Relaxed structures: P63cm YInO3(10-10) on Pn-3m Cu2O(110)

1 cell of YInO3(10-10) on 3 of Cu2O(110), with [1-210] along [1-10]; the film is strained by +3.7% and −4.5% in the plane and +0.9% along its normal. The learned potential PET-MAD placed the film on the substrate, for up to three pairs of terminations. DFT then relaxed up to 6 Å on each side of the interface, with the rest of the substrate held and the rest of the film rigid, and the same atoms of each slab alone.

The strained slab of P63cm YInO3(10-10) alone (24 In, 72 O and 24 Y atoms), relaxed in r2SCAN+rVV10:
120
Lattice="0 5.996 0 -12.7194 0 0 0 0 33.6" pbc="T T F"
O -2.368 0.051 6.685
O -6.177 1.486 6.68
O -12.536 2.006 6.682
O -8.728 3.442 6.687
In -6.686 3.505 6.848
In -0.326 5.984 6.846
Y -3.849 1.676 6.959
Y -10.209 1.817 6.96
O -4.642 3.797 6.962
O -11.001 5.691 6.963
In -6.72 0.696 8.511
O -8.876 0.927 8.546
O -2.515 2.565 8.544
In -0.36 2.796 8.512
Y -9.605 4.748 8.552
O -7.145 4.661 8.592
Y -3.247 4.74 8.55
O -0.786 4.827 8.589
O -4.536 0.567 8.668
O -10.895 2.925 8.67
O -4.559 3.836 10.266
O -10.92 5.654 10.265
O -6.399 1.653 10.367
Y -3.718 1.734 10.448
O -0.035 1.838 10.367
In -6.717 3.723 10.412
In -0.358 5.765 10.408
Y -10.078 1.761 10.451
O -8.838 3.683 10.582
O -2.479 5.803 10.581
O -8.838 0.665 12.074
O -2.477 2.797 12.073
In -6.717 0.742 12.228
In -0.357 2.739 12.234
O -6.363 4.689 12.23
Y -3.732 4.739 12.231
Y -10.095 4.76 12.23
O -0.004 4.798 12.226
O -4.564 0.862 12.382
O -10.925 2.649 12.383
Y -9.612 1.739 14.058
O -7.119 1.677 14.059
Y -3.254 1.746 14.058
O -0.762 1.783 14.058
O -4.561 3.609 14.058
In -6.711 3.735 14.058
O -8.832 3.918 14.06
O -2.478 5.537 14.057
In -0.353 5.729 14.057
O -10.921 5.896 14.059
O -4.564 0.861 15.735
O -10.925 2.649 15.734
In -6.717 0.741 15.89
In -0.357 2.739 15.881
O -6.363 4.688 15.887
Y -3.732 4.739 15.886
Y -10.094 4.759 15.886
O -0.007 4.798 15.888
O -8.838 0.666 16.047
O -2.477 2.797 16.041
O -8.838 3.663 17.558
O -2.477 5.795 17.558
O -6.363 1.69 17.714
Y -3.732 1.741 17.715
Y -10.095 1.762 17.714
O -0.004 1.8 17.71
In -6.717 3.74 17.712
In -0.357 5.737 17.718
O -4.564 3.86 17.866
O -10.925 5.647 17.867
O -4.561 0.611 19.542
In -6.711 0.737 19.543
O -8.832 0.92 19.545
O -2.478 2.539 19.541
In -0.353 2.731 19.541
O -10.921 2.898 19.543
Y -9.612 4.737 19.543
O -7.119 4.675 19.543
Y -3.254 4.744 19.542
O -0.762 4.781 19.542
O -4.564 3.859 21.22
O -10.925 5.647 21.218
O -6.363 1.69 21.372
Y -3.732 1.741 21.37
Y -10.094 1.761 21.371
O -0.007 1.8 21.372
In -6.717 3.739 21.374
In -0.357 5.737 21.365
O -8.838 3.664 21.531
O -2.477 5.795 21.526
O -8.837 0.688 23.023
O -2.478 2.803 23.024
Y -10.081 4.762 23.149
In -6.716 0.725 23.189
In -0.356 2.766 23.191
O -6.405 4.652 23.233
Y -3.72 4.729 23.152
O -0.044 4.836 23.232
O -4.559 0.835 23.341
O -10.921 2.659 23.341
O -4.534 3.565 24.938
O -10.893 5.923 24.936
O -7.141 1.665 25.006
O -0.782 1.828 25.009
Y -3.243 1.74 25.052
Y -9.602 1.754 25.051
In -6.721 3.695 25.092
O -8.873 3.925 25.064
O -2.515 5.565 25.066
In -0.36 5.793 25.09
Y -3.848 4.669 26.646
Y -10.207 4.819 26.644
O -4.646 0.799 26.657
O -11.005 2.692 26.656
In -6.683 0.498 26.753
In -0.322 2.994 26.755
O -8.721 0.445 26.931
O -2.36 3.049 26.933
O -6.18 4.469 26.928
O -12.539 5.019 26.926

The interface (96 Cu, 24 In, 120 O and 24 Y atoms), relaxed in r2SCAN+rVV10:
264
Lattice="0 5.996 0 -12.7194 0 0 0 0 57.6" pbc="T T F"
Cu -10.902 3.002 6.832
Cu -6.662 3.002 6.832
Cu -2.422 3.002 6.832
O -10.474 0.005 7.514
O -6.235 0.005 7.514
O -1.995 0.005 7.514
O -12.67 3.002 7.485
O -8.43 3.002 7.485
O -4.191 3.002 7.485
Cu -9.356 1.411 7.643
Cu -5.117 1.411 7.643
Cu -0.877 1.411 7.643
Cu -9.355 4.595 7.647
Cu -5.115 4.595 7.647
Cu -0.875 4.595 7.647
Cu -11.576 0.005 8.961
Cu -7.337 0.005 8.961
Cu -3.097 0.005 8.961
Cu -11.796 2.997 9.148
Cu -7.556 2.997 9.148
Cu -3.316 2.997 9.148
O -12.669 0.005 10.461
O -8.429 0.005 10.461
O -4.189 0.005 10.461
Cu -9.479 1.518 10.504
Cu -5.24 1.518 10.504
Cu -1 1.518 10.504
O -10.566 3.004 10.528
O -6.327 3.004 10.528
O -2.087 3.004 10.528
Cu -9.476 4.486 10.499
Cu -5.236 4.486 10.499
Cu -0.996 4.486 10.499
Cu -11.659 0 11.983
Cu -7.42 0 11.983
Cu -3.18 0 11.983
Cu -11.659 2.998 11.983
Cu -7.42 2.998 11.983
Cu -3.18 2.998 11.983
O -10.6 0 13.482
O -6.36 0 13.482
O -2.12 0 13.482
Cu -9.54 1.499 13.482
Cu -5.3 1.499 13.482
Cu -1.06 1.499 13.482
O -8.48 2.998 13.482
O -4.24 2.998 13.482
O 0 2.998 13.482
Cu -9.54 4.497 13.482
Cu -5.3 4.497 13.482
Cu -1.06 4.497 13.482
Cu -11.659 0 14.981
Cu -7.42 0 14.981
Cu -3.18 0 14.981
Cu -11.659 2.998 14.981
Cu -7.42 2.998 14.981
Cu -3.18 2.998 14.981
O -8.48 0 16.48
O -4.24 0 16.48
O 0 0 16.48
Cu -9.54 1.499 16.48
Cu -5.3 1.499 16.48
Cu -1.06 1.499 16.48
O -10.6 2.998 16.48
O -6.36 2.998 16.48
O -2.12 2.998 16.48
Cu -9.54 4.497 16.48
Cu -5.3 4.497 16.48
Cu -1.06 4.497 16.48
Cu -11.659 0 17.979
Cu -7.42 0 17.979
Cu -3.18 0 17.979
Cu -11.659 2.998 17.979
Cu -7.42 2.998 17.979
Cu -3.18 2.998 17.979
O -10.6 0 19.478
O -6.36 0 19.478
O -2.12 0 19.478
Cu -9.54 1.499 19.478
Cu -5.3 1.499 19.478
Cu -1.06 1.499 19.478
O -8.48 2.998 19.478
O -4.24 2.998 19.478
O 0 2.998 19.478
Cu -9.54 4.497 19.478
Cu -5.3 4.497 19.478
Cu -1.06 4.497 19.478
Cu -11.659 0 20.977
Cu -7.42 0 20.977
Cu -3.18 0 20.977
Cu -11.659 2.998 20.977
Cu -7.42 2.998 20.977
Cu -3.18 2.998 20.977
O -8.48 0 22.476
O -4.24 0 22.476
O 0 0 22.476
Cu -9.54 1.499 22.476
Cu -5.3 1.499 22.476
Cu -1.06 1.499 22.476
O -10.6 2.998 22.476
O -6.36 2.998 22.476
O -2.12 2.998 22.476
Cu -9.54 4.497 22.476
Cu -5.3 4.497 22.476
Cu -1.06 4.497 22.476
Cu -11.659 0 23.975
Cu -7.42 0 23.975
Cu -3.18 0 23.975
Cu -11.659 2.998 23.975
Cu -7.42 2.998 23.975
Cu -3.18 2.998 23.975
O -6.226 0.152 25.332
Cu -9.542 1.357 25.406
Cu -5.22 1.691 25.406
O -8.531 2.888 25.409
Cu -9.593 4.388 25.438
Cu -5.167 4.647 25.415
Cu -1.029 1.481 25.522
O -12.665 2.992 25.529
O -4.107 3.153 25.545
Cu -1.056 4.468 25.495
O -10.652 5.892 25.493
O -2.126 5.974 25.488
Cu -7.388 5.936 26.745
Cu -7.387 3.073 26.836
Cu -11.887 5.924 26.878
Cu -3.172 0.15 27.022
Cu -11.662 2.826 27.113
Cu -3.217 3.035 27.179
Cu -9.541 0.941 28.038
Cu -5.439 1.818 27.995
Cu -5.364 4.987 28.125
Cu -1.119 1.513 28.199
O -6.363 3.419 28.316
Cu -1.176 4.184 28.331
O -8.382 5.524 28.252
Cu -9.222 3.828 28.411
O -0.258 5.81 28.388
O -4.262 0.458 28.487
O -10.503 2.438 28.497
O -2.349 2.804 28.817
Cu -11.144 4.957 28.953
Cu -7.262 0.466 29.38
Cu -3.346 4.597 29.385
O -6.234 1.478 30.528
In -6.7 3.595 30.503
Y -3.772 1.684 30.642
O -12.564 1.913 30.616
O -8.769 3.469 30.588
O -2.442 5.892 30.646
In -0.374 5.917 30.683
Y -10.271 1.798 30.778
O -4.623 3.803 30.798
O -10.982 5.566 30.785
O -8.816 0.85 32.262
O -2.47 2.596 32.257
In -6.637 0.664 32.416
In -0.308 2.793 32.402
O -7.04 4.614 32.392
Y -9.558 4.718 32.414
Y -3.271 4.712 32.475
O -0.718 4.824 32.456
O -4.508 0.656 32.577
O -10.872 2.85 32.655
O -4.511 3.656 34.123
O -10.861 5.802 34.102
O -6.998 1.645 34.23
O -0.658 1.81 34.232
In -6.63 3.709 34.236
Y -9.605 1.724 34.276
Y -3.252 1.733 34.268
In -0.262 5.751 34.262
O -8.774 3.838 34.424
O -2.434 5.628 34.434
O -8.79 0.6 36.078
In -6.641 0.726 36.079
O -4.52 0.91 36.081
O -10.874 2.528 36.077
In -0.279 2.721 36.077
O -2.431 2.887 36.079
Y -10.098 4.733 36.078
O -6.232 4.664 36.079
Y -3.74 4.726 36.079
O -12.59 4.77 36.078
O -8.788 3.849 37.755
O -2.427 5.637 37.754
Y -9.62 1.73 37.906
O -6.989 1.679 37.908
Y -3.258 1.751 37.907
O -0.625 1.789 37.909
In -6.635 3.728 37.91
In -0.276 5.726 37.901
O -4.514 3.653 38.067
O -10.875 5.784 38.062
O -4.513 0.654 39.578
O -10.874 2.786 39.578
In -6.634 0.731 39.732
In -0.275 2.728 39.738
Y -9.619 4.728 39.735
O -6.989 4.678 39.734
Y -3.257 4.749 39.734
O -0.628 4.787 39.73
O -8.787 0.852 39.886
O -2.427 2.638 39.887
Y -10.098 1.735 41.562
O -6.232 1.666 41.563
Y -3.74 1.728 41.563
O -12.59 1.772 41.562
O -8.79 3.598 41.562
In -6.641 3.724 41.563
O -4.52 3.908 41.565
O -10.874 5.526 41.561
In -0.279 5.719 41.561
O -2.431 5.885 41.563
O -8.788 0.851 43.24
O -2.427 2.639 43.238
In -6.635 0.73 43.394
In -0.276 2.728 43.386
Y -9.62 4.728 43.39
O -6.989 4.677 43.392
Y -3.258 4.748 43.391
O -0.625 4.787 43.393
O -10.875 2.786 43.546
O -4.514 0.655 43.551
O -4.513 3.652 45.062
O -10.874 5.784 45.062
Y -9.619 1.73 45.219
O -6.989 1.68 45.219
Y -3.257 1.751 45.218
O -0.628 1.789 45.214
In -6.634 3.729 45.217
In -0.275 5.726 45.222
O -8.787 3.849 45.37
O -2.427 5.636 45.371
In -6.639 0.7 47.027
O -4.518 0.922 47.024
O -10.876 2.55 47.02
In -0.279 2.764 47.025
Y -10.111 4.736 47.008
Y -3.752 4.733 47.005
O -8.798 0.595 47.052
O -2.437 2.88 47.051
O -6.222 4.631 47.082
O -12.584 4.831 47.089
O -8.787 3.811 48.648
O -2.428 5.655 48.648
O -6.94 1.644 48.842
O -0.577 1.826 48.841
Y -9.61 1.719 48.892
Y -3.252 1.75 48.89
In -6.583 3.671 48.942
In -0.224 5.795 48.945
O -4.444 3.674 49.05
O -10.802 5.795 49.053
O -4.586 0.468 50.529
O -10.945 3.005 50.533
Y -9.475 4.704 50.489
Y -3.118 4.761 50.488
In -6.62 0.487 50.602
In -0.261 2.983 50.603
O -8.664 0.772 50.766
O -2.306 2.697 50.764
O -7.138 4.454 50.763
O -0.782 5.011 50.764

The strained slab of P63cm YInO3(10-10) alone (24 In, 72 O and 24 Y atoms), relaxed in r2SCAN+rVV10:
120
Lattice="0 5.996 0 -12.7194 0 0 0 0 33.6" pbc="T T F"
O -2.387 0.046 6.724
O -6.149 1.459 6.693
O -12.511 1.994 6.693
O -8.747 3.408 6.721
In -6.701 3.47 6.848
In -0.341 5.978 6.849
O -4.664 3.811 6.949
O -11.024 5.639 6.947
Y -3.865 1.685 6.986
Y -10.225 1.77 6.984
O -8.836 0.836 8.422
O -2.477 2.618 8.427
In -6.659 0.65 8.52
In -0.3 2.801 8.522
Y -9.615 4.721 8.543
Y -3.255 4.73 8.545
O -7.094 4.622 8.593
O -0.734 4.825 8.594
O -4.505 0.633 8.801
O -10.866 2.823 8.798
O -4.511 3.659 10.258
O -10.871 5.791 10.258
O -7 1.626 10.362
Y -9.601 1.718 10.444
Y -3.243 1.74 10.448
O -0.644 1.822 10.363
In -6.634 3.694 10.408
In -0.275 5.749 10.41
O -8.79 3.825 10.579
O -2.43 5.628 10.579
O -8.789 0.599 12.23
In -6.639 0.724 12.23
O -4.518 0.908 12.232
O -10.872 2.526 12.228
In -0.278 2.719 12.229
O -2.429 2.886 12.23
Y -10.096 4.732 12.229
O -6.231 4.662 12.23
Y -3.738 4.725 12.23
O -12.588 4.769 12.229
O -8.786 3.847 13.907
O -2.425 5.635 13.905
Y -9.619 1.729 14.057
O -6.987 1.678 14.059
Y -3.256 1.749 14.058
O -0.624 1.788 14.06
In -6.633 3.727 14.061
In -0.274 5.724 14.053
O -4.513 3.652 14.218
O -10.873 5.783 14.213
O -4.512 0.653 15.729
O -10.873 2.785 15.729
In -6.633 0.729 15.884
In -0.273 2.726 15.889
Y -9.618 4.727 15.887
O -6.988 4.676 15.886
Y -3.255 4.747 15.886
O -0.626 4.785 15.882
O -8.786 0.85 16.037
O -2.425 2.637 16.038
Y -10.096 1.734 17.713
O -6.231 1.664 17.715
Y -3.738 1.727 17.714
O -12.588 1.771 17.713
O -8.789 3.597 17.714
In -6.639 3.722 17.714
O -4.518 3.906 17.716
O -10.872 5.524 17.712
In -0.278 5.717 17.713
O -2.429 5.884 17.715
O -8.786 0.849 19.391
O -2.425 2.637 19.39
In -6.633 0.729 19.545
In -0.274 2.726 19.537
Y -9.619 4.727 19.541
O -6.987 4.676 19.543
Y -3.256 4.747 19.542
O -0.624 4.786 19.544
O -4.513 0.654 19.703
O -10.873 2.785 19.697
O -4.512 3.651 21.214
O -10.873 5.783 21.213
Y -9.618 1.729 21.371
O -6.988 1.678 21.37
Y -3.255 1.749 21.37
O -0.626 1.787 21.366
In -6.633 3.727 21.368
In -0.273 5.724 21.373
O -8.786 3.848 21.521
O -2.425 5.635 21.523
O -8.797 0.593 23.203
In -6.637 0.699 23.179
O -4.516 0.921 23.176
O -10.874 2.548 23.171
In -0.277 2.763 23.176
O -2.436 2.878 23.203
O -6.22 4.63 23.234
Y -10.11 4.734 23.16
Y -3.75 4.732 23.157
O -12.583 4.829 23.24
O -8.786 3.81 24.799
O -2.427 5.654 24.799
O -6.939 1.643 24.993
Y -9.608 1.718 25.043
Y -3.251 1.749 25.041
O -0.576 1.825 24.992
In -6.582 3.669 25.094
In -0.223 5.794 25.096
O -4.442 3.672 25.201
O -10.801 5.793 25.204
Y -9.473 4.703 26.641
Y -3.116 4.76 26.639
O -4.584 0.467 26.681
O -10.943 3.004 26.684
In -6.618 0.485 26.754
In -0.259 2.982 26.755
O -8.662 0.771 26.917
O -2.304 2.696 26.916
O -7.136 4.453 26.914
O -0.781 5.01 26.915

The interface (96 Cu, 24 In, 120 O and 24 Y atoms), relaxed in r2SCAN+rVV10:
264
Lattice="0 5.996 0 -12.7194 0 0 0 0 57.6" pbc="T T F"
Cu -10.902 3.002 6.72
Cu -6.662 3.002 6.72
Cu -2.422 3.002 6.72
O -10.474 0.005 7.402
O -6.235 0.005 7.402
O -1.995 0.005 7.402
O -12.67 3.002 7.373
O -8.43 3.002 7.373
O -4.191 3.002 7.373
Cu -9.356 1.411 7.531
Cu -5.117 1.411 7.531
Cu -0.877 1.411 7.531
Cu -9.355 4.595 7.535
Cu -5.115 4.595 7.535
Cu -0.875 4.595 7.535
Cu -11.576 0.005 8.849
Cu -7.337 0.005 8.849
Cu -3.097 0.005 8.849
Cu -11.796 2.997 9.036
Cu -7.556 2.997 9.036
Cu -3.316 2.997 9.036
O -12.669 0.005 10.349
O -8.429 0.005 10.349
O -4.189 0.005 10.349
Cu -9.479 1.518 10.392
Cu -5.24 1.518 10.392
Cu -1 1.518 10.392
O -10.566 3.004 10.416
O -6.327 3.004 10.416
O -2.087 3.004 10.416
Cu -9.476 4.486 10.387
Cu -5.236 4.486 10.387
Cu -0.996 4.486 10.387
Cu -11.659 0 11.871
Cu -7.42 0 11.871
Cu -3.18 0 11.871
Cu -11.659 2.998 11.871
Cu -7.42 2.998 11.871
Cu -3.18 2.998 11.871
O -10.6 0 13.37
O -6.36 0 13.37
O -2.12 0 13.37
Cu -9.54 1.499 13.37
Cu -5.3 1.499 13.37
Cu -1.06 1.499 13.37
O -8.48 2.998 13.37
O -4.24 2.998 13.37
O 0 2.998 13.37
Cu -9.54 4.497 13.37
Cu -5.3 4.497 13.37
Cu -1.06 4.497 13.37
Cu -11.659 0 14.869
Cu -7.42 0 14.869
Cu -3.18 0 14.869
Cu -11.659 2.998 14.869
Cu -7.42 2.998 14.869
Cu -3.18 2.998 14.869
O -8.48 0 16.368
O -4.24 0 16.368
O 0 0 16.368
Cu -9.54 1.499 16.368
Cu -5.3 1.499 16.368
Cu -1.06 1.499 16.368
O -10.6 2.998 16.368
O -6.36 2.998 16.368
O -2.12 2.998 16.368
Cu -9.54 4.497 16.368
Cu -5.3 4.497 16.368
Cu -1.06 4.497 16.368
Cu -11.659 0 17.867
Cu -7.42 0 17.867
Cu -3.18 0 17.867
Cu -11.659 2.998 17.867
Cu -7.42 2.998 17.867
Cu -3.18 2.998 17.867
O -10.6 0 19.366
O -6.36 0 19.366
O -2.12 0 19.366
Cu -9.54 1.499 19.366
Cu -5.3 1.499 19.366
Cu -1.06 1.499 19.366
O -8.48 2.998 19.366
O -4.24 2.998 19.366
O 0 2.998 19.366
Cu -9.54 4.497 19.366
Cu -5.3 4.497 19.366
Cu -1.06 4.497 19.366
Cu -11.659 0 20.865
Cu -7.42 0 20.865
Cu -3.18 0 20.865
Cu -11.659 2.998 20.865
Cu -7.42 2.998 20.865
Cu -3.18 2.998 20.865
O -8.48 0 22.364
O -4.24 0 22.364
O 0 0 22.364
Cu -9.54 1.499 22.364
Cu -5.3 1.499 22.364
Cu -1.06 1.499 22.364
O -10.6 2.998 22.364
O -6.36 2.998 22.364
O -2.12 2.998 22.364
Cu -9.54 4.497 22.364
Cu -5.3 4.497 22.364
Cu -1.06 4.497 22.364
Cu -11.659 0 23.863
Cu -7.42 0 23.863
Cu -3.18 0 23.863
Cu -11.659 2.998 23.863
Cu -7.42 2.998 23.863
Cu -3.18 2.998 23.863
O -2.07 0.016 25.313
O -6.304 0.079 25.312
Cu -9.435 1.366 25.325
Cu -1.021 1.511 25.306
Cu -5.254 1.604 25.313
O -12.708 3.016 25.348
Cu -9.474 4.338 25.306
Cu -1.021 4.52 25.345
O -10.521 5.862 25.276
O -8.361 2.866 25.439
Cu -5.233 4.564 25.355
O -4.141 3.075 25.451
Cu -3.366 0.169 26.593
Cu -11.681 5.918 26.717
Cu -7.504 5.876 26.708
Cu -11.759 2.784 26.897
Cu -3.116 3.122 27.009
Cu -7.508 3.058 27.1
O -4.624 0.387 27.925
Cu -9.697 1.049 28.015
Cu -9.752 4.069 28.005
Cu -1.064 4.609 28.04
O -8.633 5.549 28.128
Cu -5.628 4.811 28.206
O -12.695 0.089 28.263
Cu -1.027 1.625 28.323
Cu -5.617 1.89 28.369
O -10.737 2.52 28.382
O -2.074 3.143 28.536
O -6.657 3.354 28.76
Cu -3.132 0.381 29.061
Cu -7.595 0.674 29.43
Cu -11.556 5.215 29.442
O -8.857 1.814 30.615
In -10.985 2.038 30.552
O -10.506 4.191 30.582
O -2.365 5.931 30.645
Y -7.97 3.828 30.746
O -4.109 3.66 30.753
Y -1.759 3.751 30.842
In -4.696 5.616 30.825
O -0.27 2.089 30.966
O -6.742 5.742 30.968
O -6.765 2.786 32.341
O -0.378 4.865 32.372
O -4.273 0.707 32.536
Y -1.493 0.828 32.54
O -10.602 0.98 32.482
In -4.621 2.745 32.509
In -10.963 4.915 32.493
Y -8.049 0.872 32.57
O -8.801 4.73 32.687
O -2.437 2.866 32.771
In -10.937 1.863 34.344
O -5.017 3.74 34.334
O -11.347 3.927 34.325
O -6.71 0.034 34.366
O -0.324 1.641 34.398
O -8.789 1.998 34.383
Y -7.48 3.847 34.368
Y -1.109 3.836 34.377
O -2.412 5.691 34.355
In -4.569 5.794 34.374
O -2.43 2.952 36.031
O -8.79 4.74 36.029
O -4.229 0.783 36.183
Y -1.597 0.834 36.181
O -10.592 0.893 36.184
Y -7.959 0.854 36.182
In -4.582 2.832 36.185
In -10.941 4.83 36.176
O -6.703 2.757 36.342
O -0.343 4.888 36.337
O -0.343 1.89 37.853
O -6.704 5.754 37.853
In -10.942 1.832 38.013
O -4.228 3.781 38.01
Y -1.598 3.832 38.01
O -10.589 3.89 38.005
Y -7.96 3.853 38.009
In -4.583 5.83 38.008
O -8.79 1.742 38.162
O -2.43 5.951 38.161
Y -7.477 0.832 39.838
O -4.985 0.769 39.838
Y -1.119 0.839 39.837
O -11.347 0.876 39.837
O -2.427 2.702 39.837
In -4.576 2.827 39.838
O -6.697 3.011 39.84
O -0.343 4.63 39.836
In -10.938 4.822 39.837
O -8.786 4.989 39.838
O -8.79 1.742 41.513
O -2.43 5.95 41.515
In -10.941 1.832 41.661
O -4.229 3.781 41.667
Y -1.597 3.832 41.665
O -10.592 3.891 41.668
Y -7.959 3.852 41.666
In -4.582 5.83 41.669
O -0.343 1.89 41.821
O -6.703 5.755 41.826
O -6.704 2.756 43.337
O -0.343 4.888 43.337
O -4.228 0.783 43.494
Y -1.598 0.834 43.494
O -10.589 0.892 43.489
Y -7.96 0.855 43.493
In -4.583 2.832 43.492
In -10.942 4.83 43.497
O -2.43 2.953 43.645
O -8.79 4.74 43.646
O -6.697 0.013 45.324
O -0.343 1.631 45.32
In -10.938 1.824 45.321
O -8.786 1.991 45.322
Y -7.477 3.83 45.322
O -4.985 3.767 45.322
Y -1.119 3.837 45.321
O -11.347 3.874 45.321
O -2.427 5.7 45.322
In -4.576 5.825 45.322
O -2.425 2.93 46.976
O -8.787 4.733 46.975
Y -7.974 0.844 47.105
Y -1.615 0.823 47.108
In -4.58 2.8 47.143
In -10.94 4.853 47.138
O -4.225 0.732 47.191
O -10.583 0.928 47.188
O -6.703 2.764 47.299
O -0.344 4.898 47.296
O -0.351 1.929 48.764
O -6.713 5.733 48.763
In -10.914 1.906 49.033
O -4.126 3.731 48.955
Y -7.964 3.832 49.007
Y -1.603 3.829 49.012
O -10.487 3.93 48.955
In -4.555 5.753 49.035
O -8.741 1.72 49.133
O -2.38 5.939 49.136
Y -7.349 0.786 50.571
Y -0.99 0.879 50.573
O -6.546 2.913 50.616
O -0.187 4.748 50.62
In -4.516 2.567 50.7
In -10.875 5.094 50.702
O -2.476 2.517 50.846
O -8.836 5.145 50.848
O -5.064 0.55 50.868
O -11.424 1.116 50.867

The strained slab of P63cm YInO3(10-10) alone (24 In, 72 O and 24 Y atoms), relaxed in r2SCAN+rVV10:
120
Lattice="0 5.996 0 -12.7194 0 0 0 0 33.6" pbc="T T F"
O -8.882 1.784 6.695
O -4.058 3.56 6.696
O -10.415 4.086 6.693
O -2.524 5.862 6.693
In -10.937 2.064 6.844
In -4.579 5.583 6.844
O -0.254 2.094 6.943
O -6.615 5.554 6.944
Y -8.08 3.848 6.967
Y -1.723 3.798 6.965
O -6.76 2.765 8.409
O -0.401 4.883 8.405
In -4.619 2.761 8.509
In -10.979 4.885 8.504
O -4.266 0.731 8.605
Y -7.946 0.84 8.562
Y -1.588 0.81 8.559
O -10.625 0.917 8.604
O -2.417 2.897 8.807
O -8.775 4.749 8.808
O -6.685 0.012 10.433
O -0.327 1.637 10.433
In -10.923 1.855 10.422
O -8.763 1.97 10.402
O -4.985 3.719 10.369
Y -7.45 3.823 10.445
Y -1.092 3.825 10.441
O -11.343 3.922 10.359
O -2.402 5.68 10.4
In -4.562 5.786 10.422
O -2.412 2.938 12.08
O -8.773 4.726 12.079
Y -7.942 0.84 12.231
O -4.211 0.769 12.232
Y -1.579 0.82 12.23
O -10.574 0.879 12.233
In -4.564 2.818 12.235
In -10.924 4.815 12.226
O -6.685 2.743 12.392
O -0.325 4.874 12.386
O -0.325 1.876 13.903
O -6.686 5.74 13.903
In -10.924 1.817 14.063
Y -7.942 3.838 14.059
O -4.21 3.767 14.059
Y -1.58 3.818 14.06
O -10.571 3.876 14.055
In -4.565 5.816 14.057
O -8.773 1.728 14.212
O -2.412 5.937 14.211
Y -7.459 0.818 15.887
O -4.967 0.755 15.888
Y -1.102 0.825 15.887
O -11.329 0.862 15.887
O -2.409 2.688 15.887
In -4.558 2.813 15.887
O -6.679 2.997 15.889
O -0.325 4.615 15.886
In -10.92 4.808 15.886
O -8.768 4.975 15.888
O -8.773 1.728 17.563
O -2.412 5.936 17.564
In -10.924 1.817 17.71
Y -7.942 3.838 17.716
O -4.211 3.767 17.716
Y -1.579 3.818 17.715
O -10.574 3.877 17.717
In -4.564 5.816 17.719
O -0.325 1.876 17.87
O -6.685 5.741 17.876
O -6.686 2.742 19.387
O -0.325 4.874 19.387
Y -7.942 0.841 19.543
O -4.21 0.769 19.543
Y -1.58 0.82 19.544
O -10.571 0.878 19.539
In -4.565 2.818 19.541
In -10.924 4.815 19.547
O -2.412 2.939 19.695
O -8.773 4.726 19.696
O -0.325 1.617 21.37
In -10.92 1.81 21.37
O -8.768 1.977 21.372
Y -7.459 3.816 21.372
O -4.967 3.753 21.372
Y -1.102 3.823 21.371
O -11.329 3.86 21.371
O -2.409 5.686 21.371
In -4.558 5.811 21.372
O -6.679 5.995 21.374
O -2.408 2.916 23.026
O -8.769 4.718 23.025
O -4.208 0.718 23.24
Y -7.957 0.829 23.154
Y -1.597 0.809 23.158
O -10.565 0.914 23.238
In -4.562 2.786 23.192
In -10.922 4.839 23.188
O -6.685 2.75 23.349
O -0.326 4.884 23.346
O -0.333 1.915 24.814
O -6.695 5.719 24.812
O -4.108 3.717 25.005
O -10.469 3.916 25.005
In -10.896 1.892 25.083
Y -7.946 3.818 25.057
Y -1.585 3.815 25.062
In -4.537 5.739 25.084
O -8.723 1.706 25.182
O -2.362 5.925 25.186
Y -7.331 0.772 26.62
Y -0.972 0.865 26.623
O -6.528 2.899 26.666
O -0.169 4.734 26.67
In -4.498 2.553 26.75
In -10.857 5.08 26.752
O -5.047 0.536 26.917
O -11.406 1.101 26.916
O -2.458 2.503 26.896
O -8.818 5.13 26.897
